Relaxed surfaces of In3TaTe4 (Pnma)

Miller indices refer to the conventional cell with roughly a = 9.9 Å, b = 11.4 Å, c = 10.2 Å. A slab's termination, or an adsorbate's site, needn't be the most stable one. Unless it was free, the lattice is the bulk crystal's, which may come from another functional.

A (111) slab (24 In, 8 Ta and 32 Te atoms), relaxed in r2SCAN+rVV10 with the first 26 atoms held:
64
Lattice="14.1957 0 0 6.6336 13.411 0 0 0 25.8388" pbc="T T F"
Ta 18.499 13.352 10.631
Te 5.619 2.313 10.729
In 5.471 6.408 11.015
Te 11.039 6.283 11.216
Te 7.648 8.677 11.278
Te 16.012 12.963 11.255
In 9.389 3.492 11.392
Te 15.109 8.497 11.567
In 1.101 1.852 11.868
In 18.074 9.793 12.042
Te 6.222 12.404 12.155
Te 10.207 12.324 12.283
In 14.279 5.562 12.374
In 13.184 11.59 13.464
Te 3.06 4.828 13.555
Te 7.045 4.747 13.684
In 9.389 7.358 13.796
In 5.533 1.889 13.97
Te 12.354 8.655 14.272
In 11.441 0.248 14.447
Te 11.451 4.188 14.583
Te 5.619 8.475 14.561
Te 16.424 10.869 14.623
In 7.796 10.744 14.824
Te 1.014 1.428 15.11
Ta 8.964 3.8 15.208
In 13.28 1.901 7.68
Te 13.749 8.389 7.662
Te 9.715 8.857 7.802
In 12.447 5.66 8.179
Te 18.975 12.398 8.246
In 3.953 3.695 8.38
In 16.022 11.109 8.521
Te 2.182 1.085 8.622
Te 12.369 12.234 8.564
Te 18.101 8.358 8.687
In 7.773 1.126 8.864
Te 7.634 5.163 9.023
Ta 15.69 7.569 9.213
In 7.902 11.082 9.321
Te 15.323 4.976 9.453
Ta 9.091 7.21 9.681
Ta 4.172 0.212 10.103
In 12.148 9.476 10.273
Te 12.374 2.496 10.53
Te 8.456 1.245 15.309
In 15.314 7.676 15.566
Ta 2.461 3.528 15.735
Ta 18.372 9.941 16.158
Te 12.14 12.175 16.386
In 5.365 6.07 16.517
Ta 11.772 9.582 16.626
Te 19.829 11.989 16.816
In 13.056 2.614 16.975
Te 4.452 2.655 17.216
Te 9.361 8.794 17.152
Te 15.094 4.917 17.275
In 11.441 6.042 17.318
In 2.681 0.046 17.458
Te 8.488 4.753 17.592
In 15.016 11.492 17.659
Te 17.748 8.295 18.037
In 7.55 1.839 18.158
Te 13.714 8.763 18.177

A (011) slab (24 In, 8 Ta and 32 Te atoms), relaxed in r2SCAN+rVV10 with the first 24 atoms held:
64
Lattice="9.704 0 0 0 15.3961 0 0 0 29.5448" pbc="T T F"
In 3.982 6.129 12.199
In 0.87 13.827 12.199
Ta 3.186 1.819 12.541
Ta 1.666 9.517 12.541
In 8.834 6.626 12.746
In 5.723 14.324 12.746
Te 5.423 2.702 13.511
Te 9.133 10.4 13.511
In 9.254 2.894 13.723
In 5.302 10.592 13.723
Te 1.75 0.745 14.431
Te 3.102 8.444 14.431
Te 6.602 6.953 15.114
Te 7.954 14.651 15.114
In 4.402 4.804 15.822
In 0.45 12.502 15.822
Te 0.571 4.996 16.033
Te 4.281 12.694 16.033
In 3.982 1.072 16.799
In 0.87 8.771 16.799
Ta 8.038 5.879 17.004
Ta 6.518 13.577 17.004
In 8.834 1.57 17.346
In 5.723 9.268 17.346
Te 6.722 0.245 7.381
Te 7.834 7.943 7.381
In 0.38 5.96 8.043
In 4.472 13.658 8.043
Te 4.366 5.419 8.706
Te 0.487 13.117 8.706
In 0.902 1.818 9.305
Ta 6.557 6.652 9.259
In 3.95 9.516 9.305
Ta 7.999 14.35 9.259
In 5.824 2.534 9.653
In 8.732 10.232 9.653
Te 8.117 4.723 10.079
Te 6.439 12.421 10.079
Te 3.187 0.085 10.556
Te 1.665 7.783 10.556
Te 8.167 0.634 11.277
Te 6.389 8.332 11.277
Te 1.724 3.783 11.663
Te 3.128 11.481 11.663
Te 6.576 3.915 17.882
Te 7.98 11.613 17.882
Te 3.315 7.064 18.268
Te 1.537 14.762 18.268
Te 8.039 7.614 18.989
Te 6.517 15.312 18.989
Te 3.265 2.975 19.466
Te 1.587 10.673 19.466
In 0.972 5.164 19.892
In 3.88 12.862 19.892
In 5.754 5.88 20.239
In 8.802 13.579 20.239
Ta 1.705 1.047 20.285
Ta 3.147 8.745 20.285
Te 9.218 2.279 20.839
Te 5.339 9.977 20.839
In 5.232 1.738 21.502
In 9.325 9.436 21.502
Te 1.87 7.453 22.164
Te 2.982 15.151 22.164

A (121) slab (36 In, 12 Ta and 48 Te atoms), relaxed in r2SCAN+rVV10 with the first 48 atoms held:
96
Lattice="14.1957 0 0 -0.9286 18.1754 0 0 0 30.0468" pbc="T T F"
In 1.101 3.09 11.807
In 9.389 4.796 11.9
Te 4.791 14.235 11.888
Te 12.253 13.969 12.101
In 5.622 17.271 12.097
In 5.471 7.672 12.508
Te 11.039 7.488 12.657
In 7.734 12.893 12.696
In 12.166 10.802 12.913
Te 8.862 16.208 12.952
In 0.234 16.023 13.101
In 0.083 6.424 13.512
Te 7.648 9.726 13.508
In 11.441 0.724 13.709
Te 0.914 9.461 13.721
In 5.533 2.43 13.802
Ta 10.778 14.807 14.079
Te 3.06 5.34 14.383
Ta 4.303 14.352 14.444
Te 7.045 5.222 14.478
In 3.878 10.527 14.599
Te 1.014 1.617 14.725
Te 8.476 1.352 14.939
Te 1.816 13.779 14.905
Te 11.451 4.397 15.142
Te 4.791 16.824 15.108
Te 12.253 16.558 15.321
In 9.389 7.649 15.448
Ta 8.964 3.823 15.603
Te 6.222 12.953 15.569
Te 10.207 12.835 15.664
Ta 2.489 3.369 15.968
In 7.734 15.746 16.244
Te 12.354 8.715 16.326
In 1.827 17.451 16.338
Te 5.619 8.449 16.539
In 13.184 11.751 16.535
In 13.033 2.152 16.946
Te 4.405 1.968 17.095
In 1.101 7.373 17.134
In 5.533 5.282 17.351
Te 2.228 10.688 17.39
In 7.796 10.503 17.538
In 7.645 0.904 17.95
Te 1.014 4.206 17.946
In 3.878 13.379 18.147
Te 8.476 3.941 18.159
In 12.166 15.085 18.24
Te 12.028 1.578 7.453
In 13.37 4.349 7.904
In 0.443 0.017 8.151
Te 5.789 0.542 8.368
Te 2.101 2.82 8.385
In 7.549 3.022 8.677
In 3.659 5.574 8.827
In 12.381 7.914 9.6
Ta 4.088 1.797 9.836
Ta 11.717 1.687 10.042
Te -0.437 10.633 10.042
Te 7.627 7.113 10.255
Te 9.764 11.015 10.284
In 10.44 15.816 10.329
Te 1.137 6.773 10.541
Te 9.278 1.405 10.849
Te 5.398 3.858 10.8
Te 12.36 4.105 10.767
Te 3.867 10.31 10.961
Te 13.572 0.108 11.056
Ta 1.495 9.304 11.192
Ta 9.086 8.875 11.516
In 1.866 12.965 11.668
Te 3.51 0.314 11.88
Te 9.757 17.861 18.166
In 11.401 5.21 18.379
Ta 4.181 9.3 18.53
Ta 11.772 8.871 18.855
Te -0.305 18.068 18.99
Te 9.4 7.866 19.086
Te 7.869 14.317 19.247
Te 3.989 16.771 19.198
Te 0.907 14.07 19.279
Te 12.13 11.403 19.506
In 2.827 2.36 19.718
Te 3.503 7.16 19.763
Te 5.64 11.062 19.792
Te 13.704 7.542 20.005
Ta 1.55 16.489 20.005
Ta 9.179 16.379 20.211
In 0.886 10.261 20.447
In 9.608 12.601 21.22
In 5.718 15.153 21.37
Te 11.166 15.356 21.662
Te 7.479 17.633 21.679
In 12.824 18.159 21.896
In -0.103 13.827 22.143
Te 1.239 16.598 22.594

A (121) slab (60 In, 20 Ta and 80 Te atoms), relaxed in r2SCAN+rVV10 with the first 48 atoms held:
160
Lattice="14.1957 0 0 -0.9286 18.1754 0 0 0 38.9224" pbc="T T F"
In 7.734 15.746 16.244
Te 12.354 8.715 16.326
In 1.827 17.451 16.338
Te 5.619 8.449 16.539
In 13.184 11.751 16.535
In 13.033 2.152 16.946
Te 4.405 1.968 17.095
In 1.101 7.373 17.134
In 5.533 5.282 17.351
Te 2.228 10.688 17.39
In 7.796 10.503 17.538
In 7.645 0.904 17.95
Te 1.014 4.206 17.946
In 3.878 13.379 18.147
Te 8.476 3.941 18.159
In 12.166 15.085 18.24
Ta 4.144 9.287 18.516
Te 9.694 17.996 18.821
Ta 11.865 8.832 18.882
Te -0.517 17.877 18.916
In 11.441 5.007 19.036
Te 7.648 14.273 19.163
Te 9.378 8.259 19.343
Te 0.914 14.007 19.377
Te 12.354 11.304 19.546
Te 3.889 17.052 19.58
Te 5.619 11.038 19.759
In 2.755 2.129 19.886
Te 13.784 7.433 20.006
Ta 1.402 16.479 20.04
Te 3.573 7.315 20.101
Ta 9.123 16.024 20.406
In 1.101 10.226 20.682
Te 5.72 3.195 20.763
In 9.389 11.931 20.776
Te 13.182 2.929 20.977
In 6.55 6.231 20.973
In 5.471 14.808 21.384
Te 11.039 14.623 21.532
In 8.663 1.853 21.572
Te 9.79 5.168 21.828
In 12.166 17.938 21.788
In 1.162 4.983 21.976
In 0.083 13.56 22.387
Te 7.648 16.862 22.383
In 11.441 7.86 22.585
Te 0.914 16.596 22.597
In 5.533 9.565 22.678
Te 12.013 1.635 7.546
In 13.448 4.351 7.985
In -0.57 18.145 8.192
Te 2.165 2.71 8.253
Te 5.893 0.503 8.41
In 3.65 5.479 8.611
In 7.646 3 8.659
In 12.667 7.83 9.528
Ta 4.14 1.8 9.777
Ta 11.765 1.754 10.143
Te 7.721 7.26 10.079
Te -0.256 10.594 10.061
In 10.484 15.913 10.282
Te 9.809 11.158 10.366
Te 1.316 6.719 10.548
Te 5.413 3.919 10.67
Te 12.49 4.144 10.86
Te 9.312 1.523 10.951
Te 13.609 0.145 11.116
Te 3.952 10.41 11.059
Ta 1.638 9.245 11.238
In 2.167 13.194 11.301
Ta 9.123 8.949 11.487
Te 5.055 14.401 11.748
Te 3.523 0.351 11.844
In 9.376 4.952 11.775
In 1.391 3.006 11.855
Te 12.42 14.109 11.961
In 5.622 17.48 12.055
In 5.566 7.636 12.298
Te 11.141 7.618 12.54
In 7.927 12.65 12.598
In 12.275 10.845 12.789
Te 8.89 16.178 12.904
In 0.281 16.134 13.209
In 0.146 6.324 13.492
Te 7.63 9.629 13.518
In 11.355 0.81 13.779
In 5.53 2.524 13.762
Te 1.014 9.318 13.759
Ta 10.86 14.795 13.953
Te 3.101 5.23 14.321
Ta 4.411 14.385 14.28
Te 7.093 5.248 14.413
In 3.898 10.496 14.472
Te 1.934 13.55 14.474
Te 0.949 1.612 14.727
Te 8.438 1.378 14.973
Te 11.458 4.376 15.096
Te 4.823 16.813 15.108
Te 12.236 16.513 15.332
In 9.455 7.596 15.409
Te 10.264 12.734 15.411
Te 6.225 12.968 15.498
Ta 8.973 3.849 15.603
Ta 2.466 3.334 15.967
Ta 11.73 3.801 22.956
Ta 5.223 3.287 23.319
Te 7.042 12.343 23.425
Te 3.003 12.577 23.511
In 3.812 17.715 23.514
Te 1.031 8.798 23.591
Te 2.738 2.76 23.827
Te 8.444 8.498 23.814
Te 5.758 5.757 23.949
Te 13.246 5.524 24.195
Te 11.333 11.761 24.449
Te 7.102 1.887 24.509
In 9.369 14.815 24.451
Te 11.094 1.906 24.601
Ta 8.856 10.926 24.642
Ta 2.407 10.516 24.97
In 2.841 6.325 25.143
In 8.665 4.612 25.16
Te 12.253 15.993 25.163
In 14.05 0.811 25.431
Te 5.638 15.681 25.405
In 12.987 9.177 25.713
Te 4.377 9.133 26.019
In 0.993 14.466 26.133
In 5.34 12.661 26.324
Te 2.126 17.693 26.383
In 7.701 17.675 26.624
In 7.645 7.831 26.867
Te 0.847 11.202 26.962
In 4.82 2.184 27.147
In 12.805 4.13 27.067
Te 10.672 6.785 27.078
Te 8.213 10.91 27.174
Ta 4.145 16.362 27.435
In 11.1 12.117 27.621
Ta 11.629 16.066 27.685
Te 0.587 6.991 27.806
Te 9.315 14.901 27.864
Te 4.884 5.613 27.971
Te 1.706 2.992 28.063
Te 8.783 3.216 28.253
Te 12.879 0.417 28.375
In 2.783 9.398 28.64
Te 3.458 14.153 28.556
Ta 2.431 5.381 28.779
Te 5.546 18.051 28.844
Te -0.673 14.717 28.861
Ta 10.056 5.335 29.145
In 0.6 17.481 29.395
In 10.546 1.657 30.311
In 6.549 4.136 30.264
Te 8.303 6.633 30.512
Te 12.031 4.426 30.669
In -0.358 7.166 30.73
In 0.747 2.785 30.937
Te 2.183 5.5 31.376

A (010) slab (12 In, 4 Ta and 16 Te atoms), relaxed in r2SCAN+rVV10 with the first 8 atoms held:
32
Lattice="9.704 0 0 0 10.361 0 0 0 25.1468" pbc="T T F"
Te 1.75 0.249 11.792
Te 6.602 4.931 11.792
In 0.87 7.401 12.003
In 5.723 8.14 12.003
In 3.982 2.221 13.144
In 8.834 2.96 13.144
Te 3.102 5.43 13.355
Te 7.954 10.112 13.355
In 5.985 7.653 7.397
In 1.133 7.889 7.397
Te 1.819 0.557 7.681
Te 6.671 4.624 7.681
Te 3.337 7.475 9.532
Te 8.189 8.066 9.532
Ta 8.09 5.431 9.723
Ta 3.238 10.11 9.723
In 9.281 1.186 9.761
In 4.429 3.994 9.761
Te 5.487 0.948 10.184
Te 0.635 4.233 10.184
Te 9.069 6.128 14.963
Te 4.217 9.413 14.963
Ta 6.466 0.251 15.424
Ta 1.614 4.93 15.424
In 5.275 6.367 15.385
In 0.423 9.175 15.385
Te 1.515 2.295 15.615
Te 6.367 2.886 15.615
Te 3.033 5.737 17.466
Te 7.885 9.804 17.466
In 8.572 2.472 17.75
In 3.72 2.708 17.75

A (122) slab (36 In, 12 Ta and 48 Te atoms), relaxed in r2SCAN+rVV10 with the first 38 atoms held:
96
Lattice="15.3961 0 0 6.9725 20.8664 0 0 0 27.5343" pbc="T T F"
Te 7.718 10.088 11.66
Te 21.694 20.596 11.692
In 5.9 5.774 11.769
In 8.045 17.908 12.202
Te 7.647 3.085 12.279
Te 6.227 13.593 12.31
Te 15.346 4.495 12.835
Te 13.925 14.852 12.807
Te 19.667 17.347 12.804
In 13.101 7.192 12.916
Ta 8.791 8.058 12.891
In 11.776 17.157 12.956
In 9.867 11.873 13.126
Te 11.594 2.774 13.288
In 15.743 20.801 13.344
Ta 16.489 9.471 13.449
Te 17.372 11.908 13.367
In 1.57 1.755 13.476
Te 3.076 7.808 13.749
Te 3.896 4.032 13.785
Ta 5.879 2.369 14.085
In 5.403 10.086 14.059
Te 10.774 9.067 14.246
In 13.598 11.906 14.19
Te 11.969 20.799 14.167
In 19.474 20.834 14.408
Ta 13.577 3.783 14.644
In 9.268 4.648 14.618
In 17.565 15.55 14.578
Te 7.023 7.346 14.699
Te 9.674 15.36 14.73
Te 15.416 17.855 14.727
Te 7.718 19.114 15.224
Te 14.721 8.755 15.256
In 5.9 14.799 15.333
In 16.469 6.067 15.766
Te 7.647 12.111 15.843
Te 14.651 1.753 15.874
In 8.72 18.46 7.449
Te 22.146 20.783 7.573
Te 16.85 18.163 7.914
Te 7.457 1.085 7.978
In 12.682 17.382 8.431
Te 14.459 14.883 8.714
Ta 15.677 20.023 9.238
Te 6.797 16.454 9.279
In 19.793 19.121 9.297
In 9.496 2.845 9.451
Ta 1.033 0.42 9.807
In 8.205 13.673 9.791
Te 18.499 14.485 9.77
Te 2.211 2.698 10.044
Te 9.958 19.564 10.035
In 5.211 1.005 10.364
Te 10.721 15.679 10.358
In 15.767 12.066 10.483
Te 10.653 0.237 10.608
Ta 12.808 14.1 10.589
In 13.587 2.765 10.798
Te 12.343 11.56 10.829
In 4.144 11.81 10.901
In 16.197 16.537 10.904
Te 13.97 19.132 11.022
In 17.467 6.494 11.149
Te 15.463 8.874 11.128
Ta 20.467 15.591 11.055
Te 9.886 6.242 11.453
Te 12.482 5.599 16.082
Te 6.905 2.966 16.406
In 4.902 5.347 16.385
Te 15.371 13.575 16.513
Ta 8.874 17.116 16.48
In 2.829 0.03 16.633
In 13.144 16.17 16.631
Te 10.025 0.28 16.706
In 8.781 9.075 16.736
Te 11.716 11.603 16.927
Ta 16.533 18.607 16.945
In 13.574 20.641 17.052
In 17.158 10.835 17.17
Te 18.62 17.028 17.176
Te 4.761 9.143 17.49
Te 19.383 13.143 17.499
Ta 5.939 11.421 17.727
In 21.136 19.034 17.743
Te 10.842 18.222 17.764
In 12.873 8.996 18.083
In 9.549 13.586 18.237
Ta 13.665 12.684 18.296
Te 7.148 16.253 18.256
Te 14.882 17.824 18.82
In 16.659 15.325 19.103
Te 14.911 10.755 19.556
Te 12.491 14.544 19.62
Te 7.195 11.924 19.962
In 5.225 14.247 20.086

A (110) slab (24 In, 8 Ta and 32 Te atoms), relaxed in r2SCAN+rVV10 with the first 30 atoms held:
64
Lattice="10.361 0 0 0 14.9619 0 0 0 30.5409" pbc="T T F"
In 9.19 8.169 11.92
Te 0.886 0.61 12.012
In 2.96 10.758 12.391
Te 5.43 4.876 12.599
Te 2.126 7.379 12.847
Ta 4.754 7.38 12.846
In 2.221 4.146 13.131
In 8.14 2.148 13.716
Ta 5.607 13.876 14.002
Te 8.235 13.877 14.001
Te 4.931 1.418 14.249
In 7.401 10.498 14.457
Te 9.475 5.684 14.836
In 1.171 13.087 14.928
Te 5.43 8.021 15.279
Te 0.249 10.088 15.262
In 6.352 5.022 15.613
Te 4.295 12.425 15.705
In 2.221 7.611 16.084
Te 10.112 1.729 16.292
Ta 0.427 4.233 16.539
Te 3.054 4.232 16.54
In 2.96 0.999 16.825
In 7.401 13.963 17.409
Te 7.307 10.73 17.694
Ta 9.934 10.729 17.695
Te 0.249 13.233 17.942
In 8.14 7.351 18.15
Te 6.066 2.537 18.529
In 4.009 9.94 18.621
Te 9.725 12.574 7.932
Te 0.614 1.645 8.004
In 1.264 4.638 8.091
Te 9.947 8.16 8.859
Te 3.044 10.529 9.184
Ta 0.428 10.612 9.241
In 1.94 14.077 9.339
In 2.603 7.538 9.494
In 7.155 4.951 9.921
Te 7.296 1.781 10.139
Ta 9.882 2.086 10.324
In 8.219 13.441 10.703
Te 10.223 4.642 10.786
In 4.105 1.238 11.267
Te 6.056 8.928 11.253
Te 5.019 13.221 11.545
Te 10.157 11.134 11.719
Te 4.977 6.975 18.822
Te 10.199 4.888 18.996
In 9.286 1.909 19.274
Te 0.875 9.181 19.288
In 3.038 4.667 19.838
Te 5.043 13.467 19.755
Ta 4.702 1.061 20.217
Te 2.115 1.366 20.402
In 1.975 13.158 20.62
In 7.784 10.571 21.047
In 7.121 4.032 21.202
Ta 5.608 7.497 21.299
Te 8.224 7.58 21.357
Te 4.767 9.949 21.682
In 6.445 13.471 22.45
Te 5.795 1.502 22.537
Te 4.544 5.534 22.609

A (211) slab (36 In, 12 Ta and 48 Te atoms), relaxed in r2SCAN+rVV10 with the first 52 atoms held:
96
Lattice="15.3961 0 0 -1.4511 18.1412 0 0 0 29.5116" pbc="T T F"
In 12.502 0.646 11.765
Te 10.049 13.844 11.755
Te 7.647 4.42 11.882
In 1.57 2.64 12.065
Te 13.996 12.911 12.249
In 8.045 11.249 12.357
Te 11.594 3.574 12.514
In 11.776 10.198 12.525
Te 4.271 10.441 12.514
Ta 8.066 15.364 12.492
Ta 5.879 2.777 12.92
Te 9.674 7.7 12.898
In 2.169 7.943 12.888
Te 2.351 14.568 12.898
In 5.9 6.893 13.055
Te -0.051 5.231 13.163
In 12.375 15.501 13.347
Te 6.298 13.721 13.53
In 1.443 17.495 13.647
Te 3.896 4.297 13.657
Te 8.949 17.381 13.863
Te 14.651 1.224 14.002
Ta 13.577 3.59 14.204
Te 0.02 9.718 14.367
In 5.175 16.894 14.526
In 9.268 4.304 14.694
In 13.101 7.362 14.818
In 0.347 12.913 14.986
Te 6.953 1.948 15.145
Ta 8.791 8.076 15.308
Te 7.718 10.442 15.51
Te 11.969 12.426 15.649
Te 3.076 7.369 15.854
In 4.078 12.312 15.864
Te -0.776 16.086 15.982
In 8.542 14.306 16.165
Te 7.023 6.436 16.349
In 1.072 4.774 16.457
In 4.804 3.723 16.624
Te 12.694 3.966 16.613
Ta 1.093 8.889 16.592
Te 3.171 15.24 16.614
Te 2.702 1.225 16.998
In 10.592 1.468 16.987
Te 10.774 8.092 16.997
Ta 12.852 14.443 17.02
In 14.324 0.417 17.154
Te 6.922 16.897 17.262
In 5.403 9.026 17.447
Te 14.721 7.246 17.629
In 9.867 11.02 17.747
Te 10.869 15.963 17.757
Te 11.884 7.165 7.592
Te -0.816 10.701 7.766
In 8.521 9.294 7.997
Te 3.1 9.559 8.634
Ta 12.789 9.185 8.899
Te 6.746 11.835 8.89
In 13.014 13.051 8.94
In 8.971 14.299 8.932
Te 1.539 13.781 9.036
Te 10.83 10.798 9.597
In 13.04 5.544 9.981
In 3.523 6.863 9.971
Te 6.542 7.84 10.037
Ta 5.205 10.085 10.088
Te 6.928 16.213 10.298
In 0.926 10.788 10.564
In 4.389 13.843 10.653
Te 13.859 8.264 11.096
Ta 0.371 14.561 11.206
Te -0.693 16.932 11.317
Te 5.267 0.667 11.55
In 8.729 1.029 11.573
In 13.639 10.637 17.938
Te 1.706 10.999 17.961
Te 6.214 12.875 18.194
Ta 5.15 15.246 18.306
Te 8.51 3.402 18.415
In 6.047 0.878 18.948
In 1.132 15.964 18.858
Te 13.989 13.594 19.213
Ta 1.767 1.581 19.424
Te 0.43 3.826 19.474
In 3.449 4.803 19.541
In 9.329 6.122 19.53
Te 11.538 0.868 19.915
Te 3.982 16.026 20.476
Ta 9.58 2.481 20.613
In 11.947 15.509 20.579
In 7.903 16.756 20.571
Te -1.224 17.972 20.622
Te 3.872 2.107 20.878
In 13.847 2.372 21.514
Te 7.789 0.965 21.746
Te 10.485 4.501 21.919

A (221) slab (36 In, 12 Ta and 48 Te atoms), relaxed in r2SCAN+rVV10 with the first 46 atoms held:
96
Lattice="14.9619 0 0 -6.2939 21.999 0 0 0 28.4975" pbc="T T F"
In -1.875 7.921 11.706
Ta 13.876 3.432 12.323
Te 1.418 4.151 12.329
Te 9.278 19.451 12.341
Te 1.729 9.717 12.514
In -0.999 12.645 12.656
In 9.94 16.248 12.659
In 2.148 0.95 12.904
Te 10.73 12.83 12.892
Ta 4.233 9.163 12.973
In 7.611 7.321 13.147
Te 13.877 0.957 13.204
Te 2.537 14.279 13.263
Te 6.941 15.491 13.283
In 10.498 1.895 13.354
In 4.464 17.624 13.395
Te 8.021 4.028 13.466
Te 12.425 5.24 13.486
Te 1.085 18.563 13.545
In 7.351 12.198 13.602
Ta 10.729 10.356 13.776
In -2.148 18.569 13.845
Te 4.232 6.689 13.857
In 5.022 3.271 14.09
In 0.999 6.874 14.093
Te -1.729 9.802 14.235
Te 5.684 0.068 14.407
Te -1.418 15.368 14.42
Ta 1.086 16.087 14.426
Te 4.874 10.617 15.038
In 1.875 11.598 15.043
In 6.793 20.161 15.185
Te 3.794 21.142 15.19
Te 9.278 9.691 15.82
Ta 7.582 15.671 15.802
Te 10.086 16.391 15.807
Te -4.565 21.957 15.992
In 13.963 2.886 16.135
In 9.94 6.488 16.137
Te 10.73 3.071 16.371
In 10.816 13.19 16.383
Ta -2.061 21.403 16.452
In 1.317 19.56 16.626
Te 2.537 4.52 16.741
Te 7.583 13.196 16.682
Te 6.941 5.732 16.762
Te 6.254 19.551 7.947
Te -4.662 18.495 8.467
In -1.65 18.002 8.69
In 4.829 0.611 8.803
Te 1.872 19.749 8.928
Te 1.682 0.653 9.212
In 1.213 3.917 9.313
Ta 4.3 18.983 9.55
Te 13.165 3.292 9.814
Te 9.189 2.195 9.88
Te 7.359 6.211 10.039
In 7.762 17.62 10.129
In 7.047 21.927 10.057
Te 4.153 16.496 10.341
Ta -4.257 20.292 10.305
In 4.322 6.236 10.549
In 1.183 17.125 10.469
In 10.715 5.231 10.672
Te -1.694 20.153 10.824
Te 4.915 2.959 10.932
Ta 7.421 3.767 10.946
Te 5.968 9.767 11.193
In 1.957 21.51 11.548
Te 10.142 8.838 11.744
Te 4.855 20.341 11.709
In 4.241 14.277 16.102
Te 5.868 17.309 16.836
Te 1.78 16.257 16.939
In 4.724 7.91 17.067
Te 1.353 8.901 17.123
In 7.372 2.324 17.165
Te -2.018 18.873 17.212
Ta 10.744 0.567 17.263
In -1.814 9.082 17.34
Te -1.493 5.913 17.518
In -1.222 15.664 17.454
In -5.222 19.188 17.493
Te 13.236 0.008 17.783
Ta 1.062 6.407 17.832
Te 4.821 0.854 18.512
In 1.895 1.869 18.472
Te 2.668 21.878 18.973
Ta 7.519 5.943 19.278
Te 9.993 6.814 19.293
In 4.102 4.519 19.632
In 10.566 3.744 19.68
Te 7.582 3.485 20.185
Te 5.568 7.407 20.17
Te 1.493 6.18 20.384
In -1.502 5.48 20.525

A (221) slab (60 In, 20 Ta and 80 Te atoms), relaxed in r2SCAN+rVV10 with the first 47 atoms held:
160
Lattice="14.9619 0 0 -6.2939 21.999 0 0 0 35.4549" pbc="T T F"
In 6.793 20.161 15.185
Te 3.794 21.142 15.19
Te 9.278 9.691 15.82
Ta 7.582 15.671 15.802
Te 10.086 16.391 15.807
Te -4.565 21.957 15.992
In 13.963 2.886 16.135
In 9.94 6.488 16.137
Te 10.73 3.071 16.371
In 10.816 13.19 16.383
Ta -2.061 21.403 16.452
In 1.317 19.56 16.626
Te 2.537 4.52 16.741
Te 7.583 13.196 16.682
Te 6.941 5.732 16.762
In 4.204 14.134 16.832
In 4.464 7.865 16.874
Te 1.727 16.267 16.945
Te 1.085 8.803 17.024
Te 6.131 17.479 16.965
In 7.351 2.439 17.08
Ta 10.729 0.596 17.255
In -2.148 8.809 17.323
Te -2.062 18.928 17.335
In -1.272 15.511 17.569
In -5.295 19.113 17.571
Te 13.233 0.042 17.714
Te -1.418 5.608 17.899
Ta 1.086 6.328 17.904
Te -0.61 12.308 17.886
Te 4.874 0.857 18.517
In 1.875 1.838 18.522
In 6.793 10.401 18.663
Te 3.794 11.382 18.668
Ta 7.582 5.912 19.281
Te 10.086 6.631 19.286
Te 2.984 21.931 19.299
Te 10.397 12.197 19.471
In 7.669 15.125 19.614
In 3.646 18.728 19.616
Te 4.436 15.31 19.85
In 10.816 3.43 19.862
Ta -2.061 11.643 19.93
In 1.317 9.801 20.105
Te 7.583 3.436 20.161
Te -3.757 16.759 20.22
Te 0.647 17.971 20.24
Te 6.261 19.445 7.973
Te -4.357 18.168 8.69
In 4.862 0.325 8.861
Te 1.815 19.765 8.863
Te 1.684 0.451 8.977
In 1.433 3.759 9.433
Ta 4.23 18.968 9.531
Te 13.337 3.278 9.708
Te 9.315 2.258 10.05
In 7.835 17.496 9.989
In 7.018 21.83 10.033
Te 7.359 6.152 10.129
In 10.88 5.226 10.294
Te 3.993 16.489 10.316
In 1.016 17.181 10.31
Ta -4.25 20.219 10.307
In 4.293 5.945 10.483
In -2.403 17.11 10.904
Te 4.91 2.808 10.952
Ta 7.388 3.705 11.025
Te -1.804 20.231 11.205
Te 6.112 9.901 11.327
In 1.883 21.428 11.519
Te 10.209 8.87 11.718
Te 4.768 20.298 11.703
In -1.804 8.034 11.902
Te 8.944 19.532 12.124
Ta 13.846 3.467 12.257
Te 1.807 9.864 12.265
In -1.402 12.626 12.371
Te 1.41 4.083 12.475
In 9.807 16.305 12.731
In 1.88 0.822 12.771
Te 10.471 12.908 12.871
Ta 4.241 9.239 12.96
In 7.693 7.385 13.118
Te 13.691 1.033 13.172
Te 12.141 5.201 13.228
In 10.326 1.893 13.313
Te 6.926 15.392 13.278
In 4.403 17.47 13.336
Te 2.784 14.258 13.442
Te 1.008 18.394 13.418
Te 7.908 3.944 13.553
In 7.143 12.016 13.574
Te 4.236 6.715 13.748
Ta 10.676 10.438 13.74
In 1.091 7.201 13.949
In 4.916 3.139 14.119
In -2.087 18.253 14.066
Te -1.741 10.076 14.25
Ta 1.128 15.955 14.44
Te -1.344 15.078 14.466
Te 5.896 0.07 14.584
In 1.746 11.546 14.914
Te 4.741 10.626 15.109
In 4.216 4.483 20.231
Te 5.982 7.664 20.327
Te 1.737 6.51 20.415
In -1.708 20.158 20.471
Te -5.075 21.049 20.492
Te -2.017 9.16 20.748
Ta 4.43 12.816 20.743
In 1.039 14.668 20.672
In 6.686 21.357 20.933
In -1.233 5.727 21.064
Te 7.134 18.058 21.125
In 9.79 9.427 21.204
Te 6.918 12.191 21.279
Ta -5.276 18.586 21.308
Te -0.378 2.55 21.744
Te -1.438 13.048 22.046
In 10.532 13.925 22.002
Te 3.948 1.628 22.081
In 6.891 0.63 22.352
Te 2.829 12.193 22.66
Ta 1.198 18.229 22.764
Te 3.669 19.141 22.756
Te 10.431 2.154 22.939
In -2.302 16.721 23.068
In 7.542 5.044 23.174
In 3.734 9.053 23.193
In 4.348 16 23.189
Te 4.397 5.53 23.392
Ta 12.935 1.748 23.601
Te 0.788 8.194 23.639
In 1.636 0.195 23.688
Te 1.313 15.787 23.688
Te -0.656 19.772 23.716
Te -4.686 18.646 23.848
Te 11.525 7.189 23.942
In -1.537 10.258 23.998
In 0.851 4.743 24.114
Ta 4.422 3.025 24.224
Te 9.992 11.455 24.23
In 7.223 18.078 24.179
Te 7.334 8.226 24.435
In 6.804 11.401 24.367
Te 6.87 21.319 24.589
Te 6.863 2.412 24.921
Ta 9.809 8.939 24.904
In 3.728 21.63 24.851
In 10.429 4.36 25.187
Te 13.315 3.372 25.592
Te 2.554 2.342 25.865
Ta 1.275 8.428 26.186
Te 3.773 9.223 26.323
In 4.197 6.117 26.714
In 12.731 7.032 26.899
Te 1.172 5.998 27.122
Te -0.7 9.873 27.063
In 7.25 7.703 27.419
Te 10.106 8.758 27.477
